Relaxed point defects in Er2Hf2O7 (Fd-3m)

Each is one defect in a periodic cell, named by the atoms that it adds and removes. Nearby atoms may have rearranged, and its site needn't be the most stable one. Unless it was free, the lattice is the bulk crystal's, which may come from another functional.

Hf in place of one O atom (Er16Hf17O55, charge +6), loosely relaxed in r2SCAN:
88
Lattice="0 10.3866 0 -10.3866 0 0 0 0 10.3866" pbc="T T T"
Er -2.564 7.858 0.045
Hf -7.783 7.952 0.111
Hf -2.724 2.532 0.277
O -1.31 3.882 0.925
O -6.6 9.711 0.899
O -4.039 9.489 1.077
O -9.125 4.292 1.225
O -8.948 1.437 1.282
O -6.556 3.794 1.289
O -3.867 6.6 1.342
O -1.38 1.286 1.356
O -3.881 3.944 1.384
O -0.925 6.428 1.35
O -9.189 8.865 1.375
O -6.848 6.665 1.462
O -1.5 8.905 1.868
O -4.069 1.466 1.957
Hf -5.397 10.275 2.438
Hf -2.469 0.069 2.491
Er -10.29 2.783 2.488
Hf -7.803 5.114 2.464
Er -2.422 5.242 2.531
Hf -5.194 3.099 2.615
Hf -0.002 7.705 2.592
Er -8.323 10.358 2.744
Er -5.213 7.218 2.824
O -6.397 1.471 3.334
O -6.01 5.093 3.464
O -8.872 6.542 3.511
O -8.609 3.801 3.748
O -6.587 9.039 3.721
O -3.99 9.608 3.73
O -1.238 3.885 3.919
O -1.224 6.831 3.978
O -9.663 9.039 3.995
O -1.646 0.793 4.135
O -9.275 1.283 4.245
O -4.081 3.487 4.192
O -3.855 6.372 4.273
Hf -7.858 2.535 5.106
Er -8.136 7.833 5.173
Hf -5.076 4.999 5.294
Er -0.2 5.227 5.317
Hf -2.559 7.718 5.266
Hf -0.137 10.359 5.313
Er -2.447 2.616 5.383
Er -5.185 10.244 5.646
O -6.475 3.729 6.062
O -4.225 8.401 6.15
O -7.032 0.983 6.159
O -6.244 6.471 6.336
O -1.424 9.084 6.26
O -9.067 3.417 6.413
O -1.891 6.382 6.465
O -9.194 6.495 6.534
O -9.029 9.419 6.531
O -3.853 1.238 6.559
O -0.853 1.299 6.631
O -3.881 4.2 6.658
O -1.271 3.925 6.875
Er -7.772 5.005 7.477
Hf -7.813 0.136 7.846
Hf -5.164 7.612 7.77
O -6.068 9.47 7.792
Hf -0.022 2.67 7.869
Hf -2.587 5.131 7.947
Er -2.369 0.131 7.954
Er -5.016 2.692 7.957
Er -10.22 7.858 8.065
O -3.981 6.342 8.738
O -9.094 1.393 8.761
O -6.446 4.095 8.93
O -3.829 8.926 8.854
O -9.391 4.07 8.969
O -6.488 1.266 9.125
O -1.283 6.223 9.069
O -8.667 9.199 9.135
O -1.322 1.825 9.197
O -3.492 3.793 9.216
O -1.136 9.19 9.238
O -6.405 7.145 9.273
O -3.856 1.206 9.433
Hf -5.16 10.152 9.726
O -9.145 6.706 9.772
Er -7.87 2.81 10.191
Er -10.243 0.197 10.336
Hf -0.033 5.236 10.344
Er -5.196 5.3 10.34
